Relaxed structures from a DFT study of interstitial O near the interface of amorphous HfO2 on amorphous In3GaZn2O8

They can include metastable forms and reference structures, such as a clean host or a free molecule. Learned potentials proposed many of the starting structures, and made any amorphous part.

A periodic cell (Ga10Hf40In30O161Zn20, charge -2), relaxed in r2SCAN:
261
Lattice="11 0 0 0 11 0 0 0 26.6804" pbc="T T T"
O 7.938 0.933 0.001
O 4.351 5.711 0.327
In 1.739 9.242 0.268
O 5.054 0.001 0.534
Ga 0.866 4.067 0.749
O 3.484 8.244 0.738
O 10.53 5.378 0.917
In 9.645 1.826 0.964
Zn 5.054 1.867 1.113
O 0.423 7.77 1.128
O 7.011 5.313 1.443
Zn 6.928 7.408 1.436
O 7.439 9.623 1.476
O 8.88 7.333 1.599
In 9.643 9.379 1.808
O 0.604 2.602 1.92
O 0.734 10.182 1.926
O 1.956 5.026 2.001
In 4.853 9.505 1.976
In 1.882 0.932 2.066
In 3.674 6.485 2.105
Zn 7.243 0.419 2.228
In 8.896 5.261 2.344
Ga 0.748 6.441 2.404
O 9.261 0.391 2.483
O 3.585 2.123 2.469
O 6.467 2.291 2.47
Zn 5.944 4.121 2.477
O 9.16 3.195 2.753
O 5.388 7.604 2.756
O 3.138 10.384 3.002
Zn 3.05 3.776 3.318
O 2.135 7.309 3.299
O 4.605 5.014 3.475
O 5.811 10.729 3.497
O 10.529 5.91 3.67
In 1.558 9.208 3.765
Zn 4.256 0.815 3.935
O 10.291 9.086 3.907
Zn 7.754 2.431 3.964
In 10.997 3.395 3.977
O 0.722 1.272 4.239
O 7.905 5.638 4.228
In 9.964 0.129 4.544
In 5.78 6.607 4.664
In 9.249 7.376 4.679
O 1.87 3.887 4.819
O 7.297 8.124 4.814
O 8.033 0.724 4.933
In 6.642 9.972 5.287
O 3.608 1.312 5.596
O 9.801 3.707 5.625
O 7.059 3.112 5.654
O 3.859 6.91 5.694
O 1.846 9.145 5.818
Ga 8.072 4.666 5.853
In 1.619 1.294 6.199
In 2.601 5.291 6.194
O 4.73 9.697 6.239
O 6.32 5.525 6.341
O 10.73 0.082 6.52
O 9.888 7.966 6.552
Ga 3.401 8.446 6.593
Zn 5.459 3.559 6.839
In 7.606 1.447 6.998
Zn 0.31 9.197 6.994
O 7.536 10.355 7.118
Ga 4.338 0.317 7.155
O 5.582 1.645 7.426
O 8.801 5.357 7.445
O 0.989 5.623 7.407
O 3.811 4.276 7.469
In 10.578 4.047 7.641
O 2.616 0.362 7.838
O 0.856 2.365 7.875
Ga 9.108 7.116 7.947
O 9.092 2.373 8.068
Zn 6.409 6.089 8.148
O 2.93 8.087 8.39
In 10.34 0.606 8.552
O 6.334 4.091 8.735
O 7.509 7.631 8.708
O 0.516 9.746 8.881
Zn 1.372 6.721 8.978
In 6.992 9.76 9.01
O 4.868 10.462 8.984
Zn 2.083 2.074 9.339
O 10.373 7.067 9.291
In 2.625 9.975 9.442
In 4.331 4.495 9.517
O 7.298 1.052 9.563
Zn 5.421 1.335 9.59
In 8.059 3.51 9.654
O 9.074 10.028 9.711
O 3.945 2.516 9.836
O 10.101 4.318 9.769
O 5.318 6.416 9.762
O 2.647 5.666 10.176
Ga 10.503 8.82 10.293
O 10.458 1.228 10.503
In 3.715 7.403 10.63
O 2.243 0.581 10.697
Ga 9.756 5.963 10.809
O 1.283 7.92 10.784
O 7.971 5.331 11.046
O 6.426 9.145 10.98
In 6.96 7.13 11.108
In 8.525 0.589 11.184
O 1.639 3.078 11.171
O 9.138 7.734 11.362
O 3.486 9.278 11.398
O 8.495 2.722 11.559
In 10.601 3.091 11.57
Ga 5.078 10.162 11.707
O 5.32 0.964 11.781
Zn 0.759 0.429 11.897
In 3.483 2.01 11.907
In 2.01 4.907 12.088
O 10.834 9.721 12.111
O 4.04 4.141 12.158
O 10.836 5.287 12.19
O 5.072 7.006 12.411
In 1.331 8.342 12.842
Zn 7.914 3.864 12.963
O 8.014 10.682 12.956
O 10.749 1.574 13.156
In 9.136 8.846 13.161
Ga 4.832 5.364 13.254
O 2.333 6.534 13.427
O 2.497 1.04 13.516
O 5.128 10.075 13.623
O 6.503 4.899 13.778
O 7.522 7.735 13.77
Zn 5.691 8.227 13.885
O 7.04 2.417 13.983
O 1.186 3.957 13.954
O 10.649 7.568 13.964
Hf 6.557 0.564 14.289
O 9.145 4.689 14.384
Hf 10.992 5.64 14.439
Zn 3.336 10.51 14.406
Zn 9.773 0.798 14.705
Hf 1.153 2.103 14.716
O 2.246 8.815 14.719
Zn 7.771 6.195 14.808
O 4.279 5.296 15.036
O 4.912 1.812 15.069
O 0.495 0.011 15.417
Hf 3.125 6.958 15.407
O 8.199 0.173 15.47
Hf 5.949 3.608 15.479
O 4.889 8.04 15.625
O 10.367 2.495 15.656
O 1.514 5.856 15.938
O 2.392 2.42 16.282
O 7.112 5.197 16.332
O 10.066 5.866 16.323
O 5.943 10.837 16.267
O 3.107 10.738 16.357
O 7.501 2.638 16.488
Hf 9.188 3.921 16.472
Hf 1.349 9.746 16.661
Hf 4.388 1.198 16.918
O 7.596 7.874 17.023
O 4.913 3.284 17.243
Hf 5.839 8.919 17.182
O 2.547 7.835 17.339
Hf 7.821 0.809 17.374
O 10.831 8.251 17.369
O 0.068 4.009 17.694
Hf 0.602 6.368 17.682
O 9.543 10.596 17.697
Hf 1.939 3.27 17.981
Hf 7.081 5.989 18.223
O 8.588 4.553 18.311
Hf 9.031 8.715 18.278
O 5.994 1.208 18.439
O 9.241 1.946 18.384
O 5.283 7.365 18.368
O 1.314 10.607 18.514
O 4.506 9.88 18.557
O 7.259 9.951 18.553
O 3.4 1.948 18.726
O 2.171 5.139 18.743
O 0.904 2.026 19.197
Hf 10.484 0.458 19.3
O 5.949 4.87 19.307
Hf 3.573 8.113 19.297
Hf 5.306 3.023 19.393
Hf 10.011 3.575 19.497
O 10.664 5.828 19.544
O 8.334 7.112 19.45
O 1.464 7.673 19.755
O 10.005 9.383 20.015
Hf 2.533 0.627 20.079
Hf 5.928 10.664 20.056
O 6.846 2.509 20.549
Hf 1.516 5.739 20.648
O 3.616 6.569 20.642
O 2.752 9.645 20.731
O 4.539 0.985 20.759
O 9.845 1.857 20.805
O 8.764 4.459 20.827
O 0.681 0.107 21.05
O 0.522 3.928 21.044
O 5.152 9.015 20.967
O 4.309 3.666 21.122
Hf 9.283 6.333 21.118
Hf 0.718 9.017 21.195
O 7.393 10.692 21.388
O 2.334 1.872 21.72
O 0.088 6.936 21.914
Hf 0.367 2.096 22.101
Hf 7.485 3.494 22.066
O 8.034 7.606 22.092
Hf 4.398 5.465 22.169
O 6.408 5.215 22.386
O 2.27 5.608 22.54
Hf 4.177 2.116 22.631
Hf 3.928 9.104 22.575
Hf 8.227 9.521 22.657
O 1.975 8.522 22.829
O 10.233 9.38 22.82
O 8.832 5.349 23.141
O 4.212 10.998 23.135
O 6.195 2.345 23.306
O 8.888 2.595 23.345
O 4.803 7.339 23.301
O 4.047 4.035 23.605
O 0.642 0.638 23.757
O 0.448 3.215 23.83
Hf 7.256 6.588 23.813
Hf 1.358 6.837 23.825
O 7.284 8.647 24.262
O 8.623 10.907 24.277
O 3.235 1.822 24.563
Hf 9.741 4.17 24.558
Hf 7.529 1.695 24.729
Hf 10.518 10.227 24.703
O 10.932 5.885 24.913
O 3.738 9.178 24.884
O 6.145 0.166 24.952
O 5.768 5.757 25.01
O 2.806 6.272 25.062
O 0.595 8.48 25.25
Hf 4.135 0.099 25.269
Hf 1.201 1.864 25.298
O 8.392 6.298 25.528
O 8.081 3.491 25.568
Hf 3.894 4.28 25.575
Hf 4.487 7.355 25.589
Hf 7.301 9.858 26.076
O 10.85 0.547 26.221
O 10.633 3.104 26.215
O 9.309 9.133 26.228
O 5.317 3.109 26.349
O 2.199 3.494 26.288
Zn 6.778 4.684 26.327
Hf 10.044 7.098 26.358
O 2.393 0.303 26.524
O 6.052 8.266 26.549

A periodic cell (Ga10Hf40In30O161Zn20, charge -1, net moment 1 μB), relaxed in r2SCAN:
261
Lattice="11 0 0 0 11 0 0 0 26.6804" pbc="T T T"
O 4.365 5.724 0.32
In 1.737 9.241 0.263
O 5.073 0.002 0.514
Ga 0.855 4.07 0.744
O 3.486 8.248 0.722
O 10.528 5.384 0.909
In 9.635 1.822 0.954
Zn 5.082 1.868 1.081
O 0.416 7.776 1.127
O 7.019 5.287 1.425
Zn 6.922 7.376 1.41
O 7.429 9.643 1.475
O 8.869 7.331 1.578
In 9.629 9.379 1.797
O 0.602 2.602 1.918
O 0.719 10.2 1.906
In 1.894 0.942 2
O 1.958 5.04 1.98
In 4.877 9.498 1.954
In 3.671 6.491 2.095
Zn 7.234 0.403 2.278
In 8.904 5.253 2.331
O 3.586 2.151 2.418
Ga 0.75 6.446 2.405
O 9.248 0.394 2.488
O 6.443 2.261 2.507
Zn 5.952 4.106 2.47
O 9.158 3.185 2.747
O 5.398 7.599 2.744
O 3.146 10.398 2.939
Zn 3.043 3.79 3.302
O 2.137 7.33 3.287
O 4.612 5.013 3.456
O 5.804 10.696 3.542
O 10.532 5.904 3.667
In 1.557 9.236 3.718
Zn 4.267 0.849 3.83
O 10.284 9.076 3.885
Zn 7.782 2.411 3.964
In 0.009 3.371 3.983
O 7.916 5.621 4.209
O 0.714 1.258 4.258
In 9.965 0.11 4.535
In 5.778 6.597 4.636
In 9.263 7.361 4.68
O 1.871 3.932 4.797
O 7.308 8.104 4.854
O 8.029 0.685 4.961
In 6.663 9.946 5.335
O 3.519 1.348 5.478
O 7.056 3.09 5.65
O 9.79 3.605 5.629
O 3.851 6.904 5.687
Ga 8.097 4.646 5.826
O 1.877 9.262 5.769
In 1.559 1.193 6.236
In 2.621 5.254 6.233
O 6.338 5.524 6.301
O 4.762 9.702 6.334
O 10.695 0.045 6.531
O 9.945 7.969 6.537
Ga 3.381 8.453 6.557
Zn 5.515 3.597 6.82
Ga 4.273 0.412 6.897
In 7.625 1.448 6.987
Zn 0.363 9.186 6.999
O 7.464 10.368 7.218
O 5.564 1.576 7.433
O 8.886 5.367 7.352
O 3.852 4.217 7.485
O 1.039 5.503 7.507
In 10.553 3.97 7.685
O 2.734 0.285 7.864
O 0.86 2.27 7.922
Ga 9.198 7.08 7.924
O 9.077 2.321 8.111
Zn 6.415 6.131 8.087
O 2.869 8.08 8.306
In 10.321 0.583 8.578
O 6.444 4.133 8.629
O 7.597 7.584 8.711
O 0.514 9.75 8.886
Zn 1.488 6.668 9.02
In 7.034 9.669 9.105
O 10.449 7.028 9.281
Zn 2.103 2.024 9.396
Zn 5.387 1.307 9.462
In 4.458 4.456 9.516
In 2.652 9.84 9.504
O 4.971 10.364 9.604
O 7.262 1.214 9.731
O 5.306 6.579 9.663
O 9.058 10.042 9.727
In 7.945 3.375 9.817
O 10.007 4.252 9.792
O 3.962 2.452 9.912
O 2.757 5.561 10.294
Ga 10.514 8.793 10.264
O 10.434 1.199 10.532
O 2.29 0.467 10.723
O 1.393 7.925 10.731
Ga 9.815 5.917 10.78
In 3.764 7.263 10.905
In 6.966 7.036 11.001
O 1.607 2.97 11.166
O 8.029 5.284 11.183
O 6.66 9.076 11.176
In 8.534 0.571 11.264
O 5.62 4.24 11.314
O 9.165 7.67 11.304
In 10.591 3.038 11.612
O 3.537 9.158 11.609
Ga 5.161 10.097 11.597
O 8.499 2.694 11.79
Zn 0.765 0.37 11.876
In 3.537 1.845 11.958
O 10.825 9.657 12.047
O 5.433 0.854 12.247
In 2.031 4.757 12.153
O 10.871 5.253 12.178
O 5.248 6.761 12.494
O 3.769 3.769 12.737
In 1.333 8.318 12.816
Zn 8.102 4.23 12.92
Ga 5.114 4.963 13.071
In 9.094 8.771 13.089
O 8.084 10.687 13.058
O 10.77 1.47 13.162
O 2.279 6.476 13.412
O 2.52 0.883 13.56
O 5.214 9.819 13.688
O 6.51 4.123 13.893
O 10.652 7.553 13.922
O 1.108 3.867 13.986
O 7.668 7.625 14.011
Zn 5.803 7.962 13.982
Hf 6.341 0.409 14.235
O 9.256 4.627 14.428
Hf 0.049 5.633 14.402
Zn 3.38 10.316 14.353
Zn 9.742 0.67 14.677
Hf 1.137 1.991 14.699
O 2.24 8.738 14.716
O 4.407 5.349 14.955
O 5.207 1.936 15.102
O 8.045 0.424 15.418
Hf 3.145 6.903 15.351
O 0.439 10.894 15.396
Zn 8.3 6.698 15.534
O 10.384 2.365 15.701
O 4.87 7.985 15.69
Hf 5.787 3.945 15.766
O 1.528 5.829 15.942
O 2.44 2.36 16.219
O 5.816 10.753 16.184
O 10.029 5.976 16.279
O 3.099 10.723 16.303
O 7.481 2.822 16.413
Hf 9.262 3.87 16.415
O 6.963 5.461 16.403
Hf 1.364 9.714 16.659
Hf 4.327 1.215 16.833
O 7.652 7.953 17.03
Hf 5.812 8.928 17.196
Hf 7.784 0.947 17.334
O 2.515 7.807 17.344
O 4.608 3.425 17.356
O 10.809 8.293 17.395
O 0.131 4.089 17.608
Hf 0.642 6.419 17.696
O 9.479 10.689 17.667
Hf 2.023 3.313 17.904
O 8.64 4.645 18.224
O 5.929 1.28 18.311
O 9.228 2.064 18.299
Hf 9.039 8.816 18.326
Hf 7.089 6.015 18.353
O 5.314 7.378 18.435
O 4.49 9.882 18.546
O 7.223 10.031 18.528
O 1.291 10.654 18.483
O 3.352 1.869 18.676
O 2.186 5.159 18.761
O 0.894 2.127 19.133
Hf 10.486 0.552 19.237
O 5.987 4.806 19.349
Hf 3.577 8.126 19.318
Hf 5.225 2.996 19.428
Hf 10.052 3.663 19.438
O 10.679 5.85 19.53
O 8.359 7.191 19.491
O 1.46 7.695 19.754
O 10.007 9.479 20.007
Hf 5.914 10.698 20.043
Hf 2.505 0.647 20.077
O 6.817 2.426 20.503
O 4.519 1.032 20.727
O 9.83 1.925 20.733
O 8.719 4.492 20.747
Hf 1.527 5.759 20.658
O 3.622 6.592 20.666
O 2.731 9.675 20.726
O 5.13 9.055 20.949
O 0.65 0.165 21.015
O 4.278 3.686 21.133
O 0.488 3.977 21.062
Hf 9.299 6.34 21.141
Hf 0.705 9.06 21.191
O 7.361 10.681 21.388
O 2.307 1.908 21.712
O 0.099 6.966 21.907
Hf 7.487 3.463 21.986
Hf 0.33 2.129 22.081
O 8.033 7.61 22.093
Hf 4.406 5.487 22.2
O 6.42 5.193 22.38
Hf 4.151 2.137 22.638
O 2.272 5.623 22.55
Hf 3.918 9.122 22.574
Hf 8.212 9.526 22.66
O 1.966 8.553 22.824
O 10.225 9.393 22.805
O 4.195 0.021 23.115
O 8.867 5.367 23.098
O 6.191 2.348 23.259
O 8.894 2.605 23.287
O 4.805 7.353 23.284
O 4.047 4.046 23.617
O 0.619 0.655 23.736
O 0.442 3.231 23.822
Hf 7.271 6.581 23.801
Hf 1.359 6.859 23.827
O 7.279 8.644 24.266
O 8.62 10.914 24.261
Hf 9.736 4.191 24.54
O 3.221 1.83 24.556
Hf 7.527 1.702 24.685
Hf 10.513 10.238 24.693
O 6.14 0.178 24.923
O 10.941 5.895 24.908
O 3.751 9.189 24.863
O 5.772 5.777 24.995
O 2.81 6.293 25.063
O 0.591 8.492 25.245
Hf 4.133 0.11 25.255
Hf 1.185 1.879 25.276
O 8.065 3.499 25.51
O 8.408 6.273 25.503
Hf 3.878 4.297 25.585
Hf 4.497 7.369 25.58
Hf 7.292 9.883 26.075
O 10.85 0.556 26.209
O 10.617 3.113 26.206
O 9.299 9.142 26.221
O 5.314 3.123 26.335
O 2.188 3.497 26.283
Zn 6.771 4.678 26.304
Hf 10.043 7.104 26.352
O 2.395 0.302 26.51
O 7.936 0.951 26.648
O 6.049 8.281 26.559

A periodic cell (Ga10Hf40In30O161Zn20), relaxed in r2SCAN:
261
Lattice="11 0 0 0 11 0 0 0 26.6804" pbc="T T T"
O 7.906 0.949 0.006
O 4.333 5.713 0.333
In 1.724 9.241 0.268
O 5.051 10.999 0.533
Ga 0.843 4.072 0.748
O 3.465 8.24 0.743
O 10.515 5.385 0.922
In 9.625 1.825 0.957
Zn 5.056 1.874 1.067
O 0.4 7.777 1.139
O 6.982 5.293 1.444
Zn 6.908 7.393 1.431
O 7.426 9.623 1.48
O 8.856 7.326 1.607
In 9.625 9.378 1.806
O 0.572 2.608 1.919
O 0.717 10.192 1.927
In 1.869 0.942 2.015
O 1.932 5.021 2.021
In 4.854 9.49 1.968
In 3.655 6.48 2.113
Zn 7.223 0.412 2.225
In 8.871 5.253 2.331
O 3.555 2.162 2.393
Ga 0.729 6.444 2.41
O 9.238 0.393 2.491
O 6.386 2.256 2.536
Zn 5.915 4.107 2.48
O 9.118 3.188 2.756
O 5.379 7.592 2.769
O 3.14 10.406 2.97
Zn 3.015 3.771 3.327
O 2.118 7.311 3.312
O 4.58 5.004 3.495
O 5.818 10.693 3.528
O 10.514 5.882 3.675
In 1.565 9.226 3.739
Zn 4.308 0.883 3.778
O 10.288 9.079 3.905
Zn 7.742 2.4 3.969
In 10.973 3.415 3.956
O 0.7 1.293 4.232
O 7.887 5.622 4.228
In 9.975 0.124 4.529
In 5.781 6.577 4.658
In 9.254 7.364 4.674
O 1.853 3.845 4.861
O 7.295 8.086 4.886
O 8.037 0.687 4.966
In 6.668 9.945 5.316
O 3.559 1.435 5.414
O 9.782 3.663 5.628
O 7.051 3.082 5.677
O 3.877 6.905 5.731
Ga 8.07 4.648 5.839
O 1.873 9.183 5.803
In 1.579 1.405 6.169
In 2.641 5.252 6.212
O 4.749 9.747 6.309
O 6.304 5.493 6.352
O 10.747 0.106 6.522
O 9.881 8.012 6.544
Ga 3.413 8.467 6.561
Ga 4.278 0.474 6.82
Zn 5.488 3.583 6.856
In 7.635 1.427 6.984
Zn 0.327 9.219 6.971
O 7.474 10.351 7.203
O 5.576 1.584 7.438
O 8.806 5.382 7.405
O 0.977 5.61 7.352
O 3.817 4.211 7.515
In 10.558 4.039 7.63
O 2.729 0.433 7.78
O 0.877 2.373 7.912
Ga 9.093 7.137 7.913
O 9.095 2.349 8.081
Zn 6.419 6.072 8.152
O 2.984 8.153 8.379
In 10.369 0.602 8.556
O 7.506 7.615 8.744
O 6.364 4.086 8.767
Zn 1.309 6.644 8.936
O 0.583 9.757 8.873
In 7.057 9.756 9.125
O 10.353 7.076 9.256
Zn 2.124 2.115 9.382
In 2.686 10.06 9.39
Zn 5.422 1.311 9.468
O 7.3 1.093 9.65
In 4.381 4.459 9.58
O 4.903 10.385 9.597
In 8.056 3.41 9.7
O 9.131 10.035 9.721
O 10.085 4.315 9.752
O 5.32 6.425 9.797
O 4.018 2.473 9.918
O 2.65 5.614 10.064
Ga 10.563 8.81 10.275
In 3.632 7.442 10.392
O 10.486 1.217 10.501
O 2.335 0.568 10.723
O 1.305 7.787 10.716
Ga 9.786 5.964 10.773
O 8.003 5.313 11.101
In 6.998 7.132 11.056
In 8.568 0.596 11.24
O 1.661 3.044 11.153
O 6.626 9.172 11.159
O 9.178 7.709 11.366
O 8.512 2.745 11.65
In 10.618 3.063 11.554
O 3.486 9.114 11.572
Ga 5.095 10.148 11.617
Zn 0.829 0.416 11.891
In 3.578 2.017 11.983
In 1.981 4.915 11.98
O 4.02 4.192 12.08
O 10.98 9.666 12.056
O 5.423 0.945 12.167
O 10.85 5.255 12.157
O 5.589 6.816 12.632
In 1.559 8.312 12.744
Zn 8.04 4.268 12.823
O 10.795 1.557 13.114
In 9.298 8.845 13.139
O 8.222 10.771 13.07
Ga 4.538 5.483 13.254
O 2.769 6.5 13.28
O 2.524 1.012 13.53
O 6.222 3.76 13.491
O 5.19 9.967 13.65
O 10.872 7.484 13.834
O 1.227 3.961 13.907
Zn 5.941 8.189 13.979
O 7.069 2.691 14.11
Hf 6.381 0.594 14.234
O 7.818 7.937 14.168
O 9.088 4.763 14.358
Hf 10.977 5.58 14.391
Zn 3.381 10.442 14.373
Zn 9.693 0.774 14.578
Hf 1.119 2.085 14.69
O 2.281 8.763 14.703
O 4.938 1.858 15.097
O 4.415 5.312 15.079
O 8.055 0.49 15.439
O 0.409 10.995 15.381
Zn 8.272 6.699 15.489
Hf 3.158 7.04 15.481
O 10.326 2.545 15.57
Hf 5.817 3.751 15.653
O 4.931 8.026 15.655
O 1.496 5.903 15.862
O 5.862 10.812 16.223
O 2.357 2.382 16.26
O 7.062 5.306 16.274
O 9.991 5.952 16.263
O 3.054 10.723 16.311
Hf 9.118 3.913 16.424
O 7.395 2.767 16.637
Hf 1.287 9.778 16.66
Hf 4.309 1.172 16.913
O 7.614 7.885 17.061
Hf 5.816 8.955 17.212
O 4.717 3.339 17.289
O 2.512 7.843 17.329
Hf 7.76 0.889 17.376
O 10.79 8.277 17.374
O 0.072 4.092 17.606
Hf 0.605 6.391 17.659
O 9.471 10.644 17.686
Hf 1.945 3.305 17.94
O 9.243 2.029 18.307
O 8.605 4.649 18.253
Hf 7.055 6.005 18.273
Hf 9.021 8.771 18.344
O 5.911 1.22 18.407
O 5.267 7.384 18.391
O 4.467 9.909 18.53
O 1.259 10.671 18.48
O 7.215 9.98 18.558
O 3.338 1.922 18.713
O 2.147 5.18 18.717
O 0.858 2.114 19.163
Hf 10.452 0.534 19.265
O 5.938 4.838 19.298
Hf 5.241 3.01 19.422
Hf 10.018 3.647 19.449
Hf 3.575 8.145 19.355
O 10.651 5.874 19.516
O 8.29 7.148 19.486
O 1.463 7.716 19.759
O 9.983 9.438 20.023
Hf 2.482 0.667 20.104
Hf 5.882 10.691 20.061
O 6.809 2.47 20.525
Hf 1.501 5.776 20.645
O 3.602 6.57 20.645
O 2.703 9.698 20.743
O 4.493 1.017 20.757
O 9.8 1.922 20.756
O 8.713 4.485 20.766
O 5.071 9.021 20.922
O 0.622 0.163 21.028
O 0.476 3.98 21.04
O 4.277 3.681 21.13
Hf 9.266 6.342 21.132
Hf 0.688 9.056 21.207
O 7.323 10.671 21.409
O 2.285 1.913 21.732
O 0.076 6.966 21.899
Hf 7.479 3.481 22.025
Hf 0.305 2.137 22.095
O 8.018 7.614 22.104
Hf 4.383 5.482 22.192
O 6.396 5.202 22.385
O 2.248 5.629 22.537
Hf 4.143 2.137 22.646
Hf 3.893 9.12 22.593
Hf 8.196 9.527 22.679
O 1.95 8.548 22.835
O 10.208 9.397 22.82
O 4.184 0.015 23.133
O 8.833 5.356 23.11
O 6.177 2.352 23.282
O 8.88 2.6 23.318
O 4.784 7.355 23.286
O 4.023 4.048 23.612
O 0.597 0.662 23.745
O 0.428 3.242 23.827
Hf 7.247 6.581 23.809
Hf 1.34 6.85 23.829
O 7.261 8.642 24.278
O 8.6 10.912 24.288
O 3.211 1.833 24.568
Hf 9.718 4.189 24.556
Hf 7.503 1.705 24.713
Hf 10.499 10.239 24.707
O 6.123 0.176 24.946
O 10.918 5.897 24.915
O 3.726 9.185 24.88
O 5.748 5.776 25.006
O 2.791 6.285 25.062
Hf 4.116 0.107 25.269
Hf 1.173 1.882 25.283
O 0.576 8.49 25.254
O 8.055 3.497 25.542
O 8.387 6.273 25.518
Hf 3.867 4.29 25.583
Hf 4.472 7.363 25.594
Hf 7.277 9.869 26.082
O 10.835 0.557 26.223
O 10.606 3.115 26.21
O 9.287 9.136 26.233
O 5.312 3.12 26.325
O 2.176 3.501 26.291
Zn 6.759 4.689 26.316
Hf 10.028 7.104 26.359
O 2.376 0.302 26.52
O 6.026 8.276 26.569
